Relaxed structures from a DFT study of one He atom in amorphous InGaZnO4

They can include metastable forms, forms that only their symmetry keeps from distorting, and reference structures, such as a clean host or a free molecule. Many lattices were held, and may come from another functional. Learned potentials proposed many of the starting structures, and made any amorphous part.

A cell of the film with one added He (15 Ga, 1 He, 15 In, 60 O and 15 Zn atoms), relaxed in r2SCAN+rVV10:
106
Lattice="10.7623 0.0658 0.0979 0.0632 10.8061 0.1781 0.0955 0.1814 10.9394" pbc="T T T"
In 1.611 4.72 0.111
In 9.922 1.963 0.24
O 7.677 8.444 0.343
O 2.838 10.609 0.379
O 3.397 2.405 0.539
In 6.435 4.592 0.567
O 8.528 0.429 0.726
O 6.228 2.52 0.792
O 0.217 6.257 0.943
O 0.095 8.924 0.967
Ga 4.069 0.782 1.115
In 3.797 6.864 1.087
Ga 9.475 5.196 1.192
O 10.515 3.615 1.406
O 5.666 10.654 1.533
O 2.868 4.938 1.773
O 5.803 6.284 1.842
O 0.158 0.881 1.875
Zn 7.394 7.489 1.976
In 1.638 10.075 2.026
O 2.634 8.174 2.268
O 7.79 4.016 2.361
Zn 3.344 3.035 2.484
Ga 6.707 2.494 2.578
O 8.9 6.359 2.615
Zn 10.693 7.553 2.708
O 3.222 0.966 2.763
He 0.234 5.01 2.896
In 9.119 10.673 2.868
O 7.557 9.06 3.2
In 0.088 2.464 3.316
O 5.159 3.28 3.341
Zn 6.069 10.288 3.429
O 7.291 1.036 3.524
Zn 5.396 5.367 3.481
Zn 2.163 5.216 3.64
Ga 8.373 5.069 3.891
O 1.91 3.278 3.968
O 10.028 9.022 3.98
O 3.803 6.007 4.229
O 0.995 6.689 4.179
Zn 2.755 7.96 4.175
O 1.708 9.985 4.284
Ga 3.213 0.14 4.416
O 9.917 0.916 4.453
O 9.708 3.97 4.471
O 4.635 9.717 4.474
O 6.776 4.989 4.85
Ga 8.225 8.541 4.892
Zn 5.526 3.333 5.274
O 8.892 6.781 5.303
Ga 10.838 10.131 5.429
Zn 8.131 1.114 5.464
O 6.522 7.956 5.589
O 3.541 1.188 5.831
Ga 10.71 6.831 5.788
Zn 2.479 2.782 5.866
O 3.428 7.959 5.963
Zn 3.878 5.834 6.115
O 8.748 9.881 6.137
Ga 5.041 8.937 6.188
O 6.64 2.204 6.318
Zn 9.932 3.905 6.355
O 4.081 3.778 6.495
In 7.143 6.229 6.568
O 0.514 8.274 6.579
O 9.049 2.23 6.872
O 6.081 10.354 6.855
O 0.941 3.046 7.021
O 0.618 10.732 7.007
O 10.609 5.587 7.139
In 5.042 1.23 7.401
O 5.298 5.996 7.529
O 2.557 5.764 7.604
O 8.123 4.766 7.701
In 2.504 7.79 7.823
Ga 7.638 2.981 7.921
In 7.69 9.714 8.029
In 10.517 1.494 8.106
Ga 1.252 4.55 8.095
O 4.407 8.72 8.191
Ga 10.856 9.33 8.257
O 7.578 7.581 8.358
In 4.48 4.325 8.592
O 3.601 0.918 8.802
O 5.963 2.801 8.812
In 9.284 6.052 8.98
O 9.481 10.369 9.021
In 5.632 7.321 9.196
O 1.684 9.13 9.22
O 2.597 3.736 9.345
O 10.316 7.814 9.413
O 8.71 2.429 9.495
O 0.159 4.748 9.59
O 6.605 10.742 9.618
Zn 3.556 9.869 9.66
O 0.778 1.551 9.802
Ga 2.584 1.888 9.971
Zn 7.103 1.594 10.34
O 5.08 5.571 10.264
O 2.492 6.858 10.396
Ga 0.901 7.844 10.642
O 8.326 5.524 10.795
O 4.903 8.536 10.812
Zn 9.338 9.718 10.901
Ga 6.317 9.708 11.125

A cell of the film with one added He (15 Ga, 1 He, 15 In, 60 O and 15 Zn atoms), relaxed in r2SCAN+rVV10:
106
Lattice="10.7623 0.0658 0.0979 0.0632 10.8061 0.1781 0.0955 0.1814 10.9394" pbc="T T T"
In 1.539 4.774 0.119
In 9.892 1.991 0.267
O 3.682 2.383 0.423
O 7.657 8.449 0.36
O 2.8 10.634 0.386
In 6.419 4.651 0.594
O 8.508 0.438 0.728
O 6.408 2.594 0.822
O 0.181 6.254 0.998
O 0.068 8.932 0.987
Ga 4.087 0.742 1.106
In 3.779 6.865 1.081
He 1.588 2.363 1.258
Ga 9.412 5.21 1.323
O 10.452 3.643 1.485
O 5.691 10.652 1.551
O 2.846 4.889 1.743
O 0.085 0.87 1.919
O 5.764 6.32 1.887
Zn 7.347 7.54 2.013
In 1.604 10.087 2.035
O 2.622 8.18 2.267
Zn 3.446 3.06 2.453
O 7.826 4.128 2.454
Ga 6.782 2.573 2.618
O 3.217 1.01 2.727
O 8.866 6.464 2.674
Zn 10.644 7.574 2.73
In 9.097 10.7 2.888
O 7.546 9.106 3.234
In 0.048 2.513 3.348
O 5.205 3.315 3.358
O 7.304 1.083 3.55
Zn 5.361 5.413 3.537
Zn 6.073 10.352 3.459
Zn 2.001 5.182 3.551
O 1.918 3.254 3.937
Ga 8.389 5.19 3.988
O 10.011 9.06 4.024
O 3.688 5.925 4.223
O 0.926 6.663 4.155
Zn 2.754 7.911 4.151
O 1.695 10.022 4.276
Ga 3.202 0.176 4.384
O 9.903 0.969 4.495
O 9.817 4.147 4.476
O 4.623 9.748 4.463
O 6.757 5.036 4.898
Ga 8.21 8.579 4.924
Zn 5.532 3.367 5.301
O 8.866 6.811 5.349
Ga 10.837 10.177 5.436
Zn 8.13 1.135 5.503
O 6.503 7.984 5.603
O 3.544 1.224 5.792
Zn 2.475 2.813 5.844
Ga 10.694 6.827 5.803
O 3.425 7.951 5.928
Zn 3.835 5.812 6.116
Ga 5.015 8.97 6.18
O 8.726 9.915 6.17
O 6.649 2.229 6.34
Zn 9.955 3.918 6.365
O 4.084 3.77 6.539
In 7.109 6.27 6.622
O 0.507 8.278 6.587
O 9.064 2.277 6.889
O 6.053 10.383 6.862
O 0.958 3.062 7.034
O 0.601 10.744 7.03
O 10.586 5.604 7.168
In 5.016 1.271 7.391
O 5.251 6.017 7.548
O 2.531 5.79 7.616
O 8.08 4.806 7.758
In 2.463 7.823 7.777
Ga 7.638 3.007 7.943
In 7.659 9.747 8.049
In 10.529 1.521 8.145
Ga 1.241 4.567 8.114
O 4.355 8.752 8.17
Ga 10.821 9.34 8.268
O 7.535 7.618 8.388
In 4.477 4.342 8.636
O 3.539 0.92 8.746
O 5.958 2.814 8.831
In 9.256 6.058 9.036
O 9.464 10.389 9.039
In 5.575 7.362 9.191
O 1.65 9.132 9.224
O 2.587 3.78 9.386
O 10.283 7.825 9.435
O 8.723 2.43 9.493
O 0.128 4.742 9.598
Zn 3.503 9.893 9.648
O 6.579 10.763 9.633
O 0.798 1.627 9.851
Ga 2.637 1.927 9.97
O 5.058 5.621 10.297
Zn 7.1 1.604 10.352
O 2.451 6.879 10.425
Ga 0.866 7.861 10.664
O 4.864 8.57 10.81
O 8.325 5.56 10.863
Zn 9.311 9.737 10.919
Ga 6.303 9.711 11.128

A cell of the film with one added He (15 Ga, 1 He, 15 In, 60 O and 15 Zn atoms), relaxed in r2SCAN+rVV10:
106
Lattice="11.1948 -0.2622 -0.1347 -0.2633 10.8024 -0.077 -0.1299 -0.0784 10.6733" pbc="T T T"
O 1.122 3.98 -0.021
O 5.085 0.611 0.073
O -0.104 10.019 0.091
O 10.196 1.847 0.182
O 7.851 10.209 0.201
O 7.161 2.784 0.341
O 3.903 3.084 0.323
O 9.493 7.612 0.287
O 3.76 6.367 0.352
Ga 0.116 7.415 0.63
Zn 8.391 1.283 0.746
Ga 3.197 8.133 0.652
Zn 6.329 9.046 0.726
Ga 9.451 9.406 0.708
Zn 2.72 4.754 0.831
Ga 5.53 6.13 0.792
Zn 8.288 6.257 0.837
Zn 0.448 1.019 0.992
In 10.514 3.908 1.059
In 3.462 1.118 1.363
O 1.622 8.02 1.553
O 4.627 8.81 1.585
O 6.773 7.309 1.721
O 5.614 4.676 1.851
O 8.597 4.733 1.955
O -0.144 6.136 1.982
Ga 7.181 3.524 2.098
O 9.626 9.945 2.474
O 8.472 1.909 2.597
O 2.968 10.462 2.738
O 2.5 4.768 2.786
O 0.914 1.219 2.858
He 6.966 10.329 2.888
O 10.981 3.314 2.991
Zn 10.228 1.299 3.242
O 3.356 2.344 3.218
In 1.546 6.703 3.287
Ga 1.559 3.104 3.445
Ga 4.287 9.141 3.398
O 6.136 2.764 3.457
Zn 1.19 10.233 3.502
In 4.569 4.194 3.603
Zn 9.831 5.376 3.574
Ga 6.932 7.097 3.568
O 8.767 7.18 3.83
Ga 9.752 8.752 3.869
O 3.205 7.759 4.127
O 0.375 8.587 4.121
O 6.17 5.661 4.437
O 5.808 8.292 4.403
O 4.93 10.62 4.401
Ga 3.858 1.038 4.492
In 7.778 2.213 4.622
O 8.856 4.227 4.88
O 0.447 5.892 4.908
O 9.875 1.573 5.181
O 2.32 0.104 5.316
O 1.287 3.086 5.32
O 3.667 4.839 5.385
Zn 10.502 3.385 5.507
O 9.418 9.611 5.462
In 4.311 6.904 5.762
Zn 0.488 7.647 5.936
O 7.6 0.594 5.985
O 4.083 2.012 6.043
In 6.051 9.755 5.994
In 7.399 5.175 6.063
O 6.666 3.17 6.26
In 1.718 4.873 6.414
Ga 2.567 9.733 6.577
Ga 9.535 0.478 6.691
In 2.081 1.768 6.784
O 10.035 7.012 6.764
O 4.201 8.913 6.817
O 2.339 6.771 6.889
Ga 8.999 8.476 6.867
In 4.69 3.784 7.028
O 7.177 8.231 7.035
O 5.431 5.82 7.203
O 1.018 9.042 7.341
Ga 6.977 1.761 7.496
O -0.143 4.309 7.488
O 0.264 1.276 7.868
O 8.786 1.858 7.935
O 2.713 3.538 7.926
O 8.029 5.502 7.968
O 6.261 0.131 8.109
O 2.966 0.22 8.064
O 9.182 9.916 8.057
In 10.089 5.675 8.348
Zn 6.448 6.915 8.487
Zn 1.877 7.529 8.551
O 5.892 2.946 8.676
In 10.49 2.591 8.903
Zn 7.404 9.781 8.865
In 4.35 10.013 8.979
In 0.774 10.411 8.992
Zn 7.481 4.154 9.406
O 5.866 8.562 9.513
O 0.426 6.84 9.597
Zn 2.289 2.815 9.657
O 2.7 8.871 9.72
O 9.447 4.284 9.856
O 6.661 5.789 10.165
Ga 5.356 2.307 10.328
O 1.881 1.066 10.488

A cell of the film with one added He (15 Ga, 1 He, 15 In, 60 O and 15 Zn atoms), relaxed in r2SCAN+rVV10:
106
Lattice="11.1948 -0.2622 -0.1347 -0.2633 10.8024 -0.077 -0.1299 -0.0784 10.6733" pbc="T T T"
O 1.146 3.952 0.034
O -0.105 10.04 -0.001
O 5.102 0.589 0.074
O 10.181 1.841 0.178
O 3.933 3.094 0.315
O 3.766 6.367 0.343
O 9.517 7.619 0.308
O 7.861 10.222 0.263
O 7.152 2.789 0.357
Ga 0.135 7.402 0.633
Ga 3.189 8.123 0.652
Ga 9.491 9.418 0.695
Zn 8.388 1.299 0.785
Zn 2.733 4.759 0.836
Ga 5.536 6.13 0.79
Zn 8.292 6.27 0.834
Zn 6.328 9.053 0.776
Zn 0.465 1.021 0.917
In 10.515 3.905 1.049
In 3.481 1.148 1.357
O 1.623 8.054 1.575
O 4.59 8.834 1.579
O 6.774 7.31 1.689
O 5.623 4.724 1.909
O 8.608 4.738 1.943
O -0.115 6.123 1.977
Ga 7.176 3.55 2.101
O 9.675 9.965 2.461
O 8.456 1.925 2.62
He 6.294 0.296 2.657
O 0.933 1.225 2.786
O 2.496 4.79 2.793
O 3.082 10.55 2.828
O 10.958 3.3 2.99
Zn 10.232 1.288 3.228
O 3.346 2.379 3.193
In 1.566 6.716 3.303
Ga 1.546 3.124 3.425
Ga 4.304 9.123 3.434
O 6.131 2.828 3.49
Zn 1.177 10.27 3.485
In 4.543 4.23 3.624
Zn 9.829 5.405 3.565
Ga 6.944 7.264 3.553
O 8.786 7.194 3.792
Ga 9.78 8.755 3.845
O 6.114 8.823 4.023
O 3.333 7.669 4.14
O 0.412 8.593 4.092
Ga 3.699 1.03 4.488
O 6.048 5.975 4.542
In 7.782 2.262 4.632
O 8.811 4.286 4.881
O 0.439 5.919 4.905
O 4.328 10.309 5.011
O 9.842 1.567 5.172
O 2.11 0.188 5.322
O 1.243 3.08 5.298
O 3.648 4.799 5.412
O 9.409 9.583 5.445
Zn 10.46 3.396 5.475
O 7.515 0.58 5.915
In 4.243 6.812 5.909
Zn 0.546 7.697 5.945
O 4.024 2.047 5.985
In 6.077 9.656 6.03
In 7.339 5.256 6.068
O 6.666 3.198 6.263
In 1.67 4.828 6.408
Ga 2.809 9.814 6.425
Ga 9.464 0.423 6.637
In 2.024 1.761 6.793
O 10.125 7.046 6.818
O 7.161 7.979 6.802
Ga 8.958 8.406 6.821
O 2.305 6.681 6.926
In 4.666 3.728 7.049
O 4.261 8.712 7.006
O 1.221 9.069 7.249
O 5.409 5.724 7.304
Ga 6.947 1.731 7.454
O -0.18 4.262 7.476
O 0.271 1.228 7.923
O 8.757 1.792 7.896
O 2.682 3.51 7.93
O 3.099 0.234 7.995
O 8.054 5.504 7.967
O 9.057 9.86 7.986
O 6.282 0.082 8.094
In 10.116 5.656 8.349
Zn 6.461 6.894 8.502
Zn 1.889 7.56 8.524
O 5.907 2.891 8.667
In 10.444 2.533 8.875
In 0.927 10.372 8.947
Zn 7.422 9.85 8.965
In 4.383 9.957 8.982
Zn 7.484 4.143 9.38
O 5.958 8.552 9.527
O 0.458 6.833 9.602
Zn 2.286 2.816 9.666
O 2.692 8.888 9.734
O 9.457 4.248 9.835
O 6.668 5.753 10.174
Ga 5.368 2.279 10.318
O 1.938 1.042 10.469

A cell of the film with one added He (15 Ga, 1 He, 15 In, 60 O and 15 Zn atoms), relaxed in r2SCAN+rVV10:
106
Lattice="11.1948 -0.2622 -0.1347 -0.2633 10.8024 -0.077 -0.1299 -0.0784 10.6733" pbc="T T T"
O 1.125 3.985 -0.034
O 5.079 0.626 0.067
O -0.115 10.021 0.095
O 10.196 1.85 0.184
O 7.849 10.21 0.193
O 7.162 2.784 0.337
O 3.894 3.096 0.311
O 9.487 7.609 0.292
O 3.741 6.389 0.516
Ga 0.113 7.428 0.635
Zn 8.387 1.281 0.742
Ga 3.187 8.165 0.682
Zn 6.338 9.06 0.734
Ga 9.441 9.403 0.714
Ga 5.529 6.137 0.822
Zn 8.28 6.252 0.832
Zn 2.708 4.745 0.85
Zn 0.444 1.019 0.996
In 10.517 3.912 1.054
In 3.46 1.122 1.358
O 1.598 8.069 1.569
O 4.636 8.859 1.577
O 6.774 7.317 1.726
O 5.622 4.659 1.844
O 8.599 4.731 1.953
O -0.13 6.134 1.976
Ga 7.186 3.515 2.101
O 9.578 9.938 2.481
O 8.455 1.892 2.598
O 2.49 4.76 2.804
O 2.982 10.477 2.755
O 0.903 1.197 2.864
O 10.977 3.298 2.98
Zn 10.216 1.286 3.242
O 3.35 2.343 3.206
In 1.553 6.709 3.28
Ga 1.553 3.096 3.447
Ga 4.318 9.153 3.394
O 6.132 2.764 3.462
Zn 1.2 10.22 3.503
In 4.566 4.193 3.594
Zn 9.837 5.368 3.575
Ga 6.944 7.095 3.57
O 8.775 7.17 3.839
Ga 9.746 8.752 3.875
O 3.226 7.763 4.107
O 0.371 8.587 4.122
O 6.172 5.657 4.421
O 5.826 8.294 4.404
O 4.99 10.644 4.361
Ga 3.875 1.024 4.466
In 7.765 2.185 4.62
O 8.855 4.216 4.875
O 0.449 5.889 4.898
O 9.871 1.566 5.179
O 2.338 0.088 5.313
O 1.28 3.08 5.319
O 3.666 4.838 5.383
Zn 10.495 3.376 5.512
O 9.421 9.61 5.47
In 4.316 6.903 5.748
Zn 0.489 7.642 5.93
O 7.61 0.589 6.004
O 4.09 1.998 6.02
In 6.059 9.759 5.989
In 7.401 5.166 6.056
O 6.673 3.159 6.26
In 1.715 4.87 6.406
Ga 2.569 9.726 6.585
Ga 9.543 0.478 6.697
In 2.088 1.755 6.767
O 10.041 7.011 6.769
O 4.207 8.912 6.803
O 2.328 6.779 6.878
Ga 9.011 8.478 6.878
In 4.697 3.768 7.001
O 7.186 8.25 7.053
O 5.462 5.817 7.166
O 1.009 9.048 7.341
Ga 6.984 1.761 7.508
O -0.142 4.311 7.487
O 0.265 1.281 7.861
O 8.792 1.86 7.943
O 2.712 3.511 7.901
O 8.029 5.503 7.969
O 6.26 0.132 8.114
O 2.965 0.214 8.068
O 9.198 9.918 8.067
In 10.088 5.674 8.351
Zn 6.451 6.915 8.48
Zn 1.849 7.544 8.542
O 5.888 2.954 8.672
In 10.495 2.595 8.904
He 3.678 5.588 8.927
Zn 7.403 9.772 8.857
In 4.351 10.011 8.985
In 0.753 10.42 8.988
Zn 7.476 4.161 9.408
O 5.863 8.557 9.519
Zn 2.289 2.813 9.645
O 0.423 6.841 9.604
O 2.709 8.854 9.722
O 9.444 4.286 9.858
O 6.635 5.793 10.166
Ga 5.353 2.321 10.327
O 1.874 1.066 10.489

A cell of the film with one added He (15 Ga, 1 He, 15 In, 60 O and 15 Zn atoms), relaxed in r2SCAN+rVV10:
106
Lattice="11.1948 -0.2622 -0.1347 -0.2633 10.8024 -0.077 -0.1299 -0.0784 10.6733" pbc="T T T"
O 1.17 3.96 0.031
O -0.056 9.991 0.034
O 5.146 0.573 0.088
O 7.886 10.216 0.231
O 10.212 1.902 0.259
O 3.96 3.081 0.318
O 3.786 6.363 0.343
O 9.517 7.597 0.269
O 7.177 2.782 0.35
Ga 0.15 7.419 0.614
Ga 3.207 8.114 0.653
Ga 9.504 9.388 0.681
Zn 8.409 1.29 0.8
Zn 2.755 4.751 0.83
Ga 5.553 6.133 0.793
Zn 6.344 9.076 0.791
Zn 0.478 1.014 0.936
Zn 8.306 6.259 0.854
In 10.544 3.928 1.053
In 3.537 1.149 1.387
O 1.642 8.043 1.569
O 4.597 8.856 1.57
O 6.784 7.318 1.685
O 5.635 4.726 1.912
O 8.615 4.721 1.95
O -0.115 6.144 1.964
Ga 7.175 3.541 2.093
O 9.681 9.944 2.431
O 8.438 1.898 2.635
O 0.911 1.232 2.818
O 2.496 4.78 2.787
O 3.082 10.551 2.847
O 10.95 3.328 3.015
Zn 10.22 1.3 3.226
O 3.333 2.373 3.212
In 1.575 6.711 3.291
Ga 1.534 3.121 3.443
Ga 4.306 9.125 3.429
O 6.105 2.797 3.46
Zn 1.169 10.286 3.508
In 4.536 4.224 3.616
Zn 9.854 5.358 3.584
Ga 6.941 7.269 3.552
O 8.787 7.157 3.774
Ga 9.79 8.713 3.787
O 6.128 8.855 3.987
O 3.353 7.655 4.124
O 0.424 8.592 4.086
Ga 3.692 1.023 4.505
O 6.037 5.975 4.529
In 7.751 2.265 4.622
O 8.801 4.262 4.896
O 0.453 5.92 4.893
O 4.307 10.286 5.03
O 9.824 1.534 5.17
O 2.104 0.189 5.347
O 1.229 3.061 5.318
O 3.646 4.782 5.408
O 9.337 9.542 5.354
Zn 10.437 3.353 5.517
O 7.459 0.574 5.886
In 4.245 6.795 5.901
Zn 0.567 7.699 5.941
O 4.031 2.032 6
In 6.059 9.626 6.024
In 7.324 5.258 6.063
O 6.657 3.191 6.26
In 1.665 4.819 6.403
Ga 2.819 9.806 6.435
Ga 9.328 0.352 6.547
O 7.111 7.88 6.705
Ga 8.904 8.319 6.696
In 2.037 1.759 6.821
O 10.128 7.018 6.774
O 2.304 6.675 6.908
O 4.267 8.687 7.016
In 4.66 3.718 7.059
O 5.398 5.703 7.308
O 1.234 9.068 7.261
Ga 6.947 1.727 7.46
O -0.184 4.267 7.475
O 8.943 9.771 7.838
O 8.775 1.758 7.86
O 2.693 3.517 7.947
O 3.143 0.222 8.01
O 8.052 5.504 7.963
O 6.295 0.063 8.085
O 0.396 1.274 8.082
In 10.114 5.667 8.342
Zn 6.454 6.863 8.502
Zn 1.907 7.544 8.514
O 5.923 2.881 8.668
In 10.446 2.545 8.881
Zn 7.409 9.787 8.949
In 4.407 9.943 8.99
In 1.015 10.357 8.998
Zn 7.499 4.141 9.387
He 9.776 0.235 9.479
O 5.964 8.52 9.533
O 0.467 6.834 9.585
Zn 2.285 2.783 9.677
O 2.712 8.87 9.731
O 9.47 4.251 9.826
O 6.683 5.741 10.181
Ga 5.391 2.267 10.32
O 1.979 1.02 10.536

A cell of the film with one added He (15 Ga, 1 He, 15 In, 60 O and 15 Zn atoms), relaxed in r2SCAN+rVV10:
106
Lattice="11.1948 -0.2622 -0.1347 -0.2633 10.8024 -0.077 -0.1299 -0.0784 10.6733" pbc="T T T"
O -0.098 10.121 0.004
O 5.143 0.603 0.087
O 1.164 3.929 0.095
O 10.167 1.854 0.181
O 7.163 2.815 0.336
O 3.963 3.121 0.324
O 3.773 6.381 0.348
O 7.882 10.226 0.261
O 9.556 7.642 0.41
Ga 0.15 7.347 0.648
Ga 3.19 8.132 0.662
Ga 9.528 9.455 0.712
Zn 8.373 1.305 0.784
Ga 5.543 6.151 0.792
Zn 6.333 9.091 0.793
Zn 0.496 1.09 0.919
Zn 2.742 4.774 0.853
Zn 8.296 6.303 0.869
In 10.506 3.898 1.052
In 3.538 1.179 1.39
O 1.621 8.045 1.576
O 4.585 8.868 1.576
O 6.766 7.34 1.693
O 8.607 4.742 1.936
O 5.632 4.757 1.926
O -0.099 6.095 2
Ga 7.164 3.564 2.083
O 9.69 10.003 2.473
O 8.435 1.935 2.612
O 0.931 1.254 2.8
O 2.499 4.8 2.809
O 3.082 10.572 2.846
O 10.936 3.309 3.011
Zn 10.212 1.285 3.219
O 3.341 2.394 3.214
In 1.574 6.725 3.319
Ga 1.531 3.132 3.432
Ga 4.3 9.147 3.436
O 6.101 2.816 3.453
Zn 1.167 10.303 3.501
In 4.535 4.243 3.628
Zn 9.836 5.398 3.568
Ga 6.934 7.294 3.557
O 8.781 7.195 3.767
Ga 9.784 8.748 3.814
O 6.117 8.871 4.004
O 3.343 7.682 4.138
O 0.417 8.61 4.096
Ga 3.69 1.044 4.51
O 6.039 6.008 4.55
In 7.755 2.301 4.61
O 8.798 4.3 4.884
O 0.436 5.933 4.91
O 4.302 10.309 5.036
O 9.816 1.574 5.154
O 2.097 0.206 5.345
O 1.24 3.088 5.306
O 3.644 4.818 5.417
O 9.351 9.588 5.386
Zn 10.453 3.393 5.462
O 7.454 0.612 5.878
In 4.237 6.828 5.916
O 4.026 2.062 6.002
Zn 0.543 7.718 5.955
In 6.055 9.664 6.034
In 7.332 5.287 6.071
O 6.64 3.232 6.242
In 1.662 4.841 6.407
Ga 2.801 9.824 6.442
Ga 9.34 0.422 6.558
In 2.031 1.785 6.814
O 10.093 7.048 6.777
O 7.129 7.961 6.764
Ga 8.919 8.407 6.755
O 2.287 6.701 6.924
O 4.254 8.715 7.024
In 4.653 3.759 7.059
O 5.399 5.745 7.319
O 1.213 9.086 7.281
Ga 6.914 1.764 7.436
O -0.186 4.258 7.459
O 8.735 1.818 7.848
O 2.683 3.543 7.947
O 8.966 9.901 7.885
O 3.129 0.247 8.007
O 0.352 1.276 8.016
O 8.053 5.526 7.972
O 6.274 0.106 8.085
In 10.123 5.647 8.316
Zn 6.456 6.91 8.509
Zn 1.881 7.562 8.539
O 5.905 2.918 8.658
In 10.414 2.521 8.861
He 10.155 8.258 8.922
Zn 7.414 9.886 8.972
In 4.394 9.964 8.995
In 0.998 10.412 8.992
Zn 7.497 4.168 9.391
O 5.97 8.571 9.534
O 0.481 6.763 9.619
Zn 2.29 2.833 9.682
O 2.695 8.894 9.741
O 9.474 4.253 9.821
O 6.686 5.778 10.186
Ga 5.378 2.296 10.306
O 1.999 1.059 10.514

A cell of the film (15 Ga, 15 In, 60 O and 15 Zn atoms), relaxed in r2SCAN+rVV10:
105
Lattice="11.1948 -0.2622 -0.1347 -0.2633 10.8024 -0.077 -0.1299 -0.0784 10.6733" pbc="T T T"
O 1.145 3.943 0.045
O -0.106 10.043 0.001
O 5.112 0.584 0.086
O 10.175 1.838 0.184
O 3.938 3.093 0.32
O 9.517 7.614 0.313
O 7.863 10.216 0.265
O 7.153 2.79 0.356
O 3.766 6.363 0.354
Ga 0.134 7.394 0.637
Ga 3.187 8.118 0.658
Ga 9.493 9.415 0.698
Zn 8.379 1.291 0.786
Zn 2.728 4.758 0.843
Ga 5.536 6.129 0.801
Zn 6.324 9.068 0.792
Zn 0.466 1.025 0.919
Zn 8.29 6.269 0.85
In 10.51 3.901 1.053
In 3.49 1.15 1.367
O 1.619 8.051 1.579
O 4.585 8.837 1.583
O 6.771 7.314 1.695
O 5.625 4.726 1.925
O 8.603 4.729 1.949
O -0.117 6.118 1.982
Ga 7.169 3.54 2.104
O 9.678 9.959 2.464
O 8.441 1.908 2.624
O 0.925 1.224 2.792
O 2.488 4.789 2.8
O 3.083 10.555 2.839
O 10.944 3.297 2.996
Zn 10.221 1.278 3.23
O 3.333 2.379 3.2
In 1.564 6.718 3.309
Ga 1.533 3.122 3.431
Ga 4.306 9.131 3.439
O 6.112 2.802 3.481
Zn 1.17 10.273 3.493
In 4.533 4.22 3.627
Zn 9.829 5.394 3.573
Ga 6.941 7.278 3.559
O 8.784 7.19 3.795
Ga 9.779 8.749 3.849
O 6.127 8.857 4.007
O 3.339 7.67 4.141
O 0.412 8.593 4.098
Ga 3.695 1.029 4.495
In 7.766 2.249 4.631
O 6.044 5.994 4.553
O 8.8 4.276 4.884
O 0.434 5.92 4.909
O 4.318 10.303 5.028
O 9.832 1.558 5.173
O 2.104 0.188 5.33
O 1.232 3.077 5.304
O 3.645 4.796 5.415
O 9.403 9.577 5.447
Zn 10.446 3.384 5.487
O 7.507 0.576 5.922
In 4.239 6.808 5.914
O 4.018 2.047 5.989
Zn 0.545 7.697 5.952
In 6.074 9.651 6.036
In 7.333 5.253 6.071
O 6.656 3.194 6.26
In 1.662 4.825 6.409
Ga 2.809 9.813 6.43
Ga 9.447 0.416 6.635
In 2.02 1.759 6.8
O 10.124 7.045 6.826
O 7.157 7.974 6.804
Ga 8.954 8.401 6.824
O 2.301 6.676 6.928
O 4.26 8.705 7.015
In 4.659 3.727 7.056
O 5.403 5.72 7.312
O 1.223 9.067 7.255
Ga 6.941 1.73 7.458
O -0.186 4.258 7.48
O 0.278 1.228 7.94
O 8.754 1.79 7.894
O 2.677 3.51 7.936
O 3.103 0.231 8.003
O 8.049 5.502 7.971
O 9.049 9.859 7.985
O 6.281 0.079 8.101
In 10.112 5.652 8.354
Zn 6.455 6.889 8.51
Zn 1.888 7.556 8.527
O 5.904 2.889 8.668
In 10.439 2.527 8.879
Zn 7.418 9.841 8.969
In 4.383 9.951 8.989
In 0.934 10.37 8.957
Zn 7.483 4.143 9.388
O 5.955 8.547 9.538
O 0.459 6.824 9.607
Zn 2.286 2.814 9.673
O 2.691 8.882 9.739
O 9.457 4.245 9.838
O 6.668 5.75 10.184
Ga 5.37 2.274 10.32
O 1.946 1.038 10.48
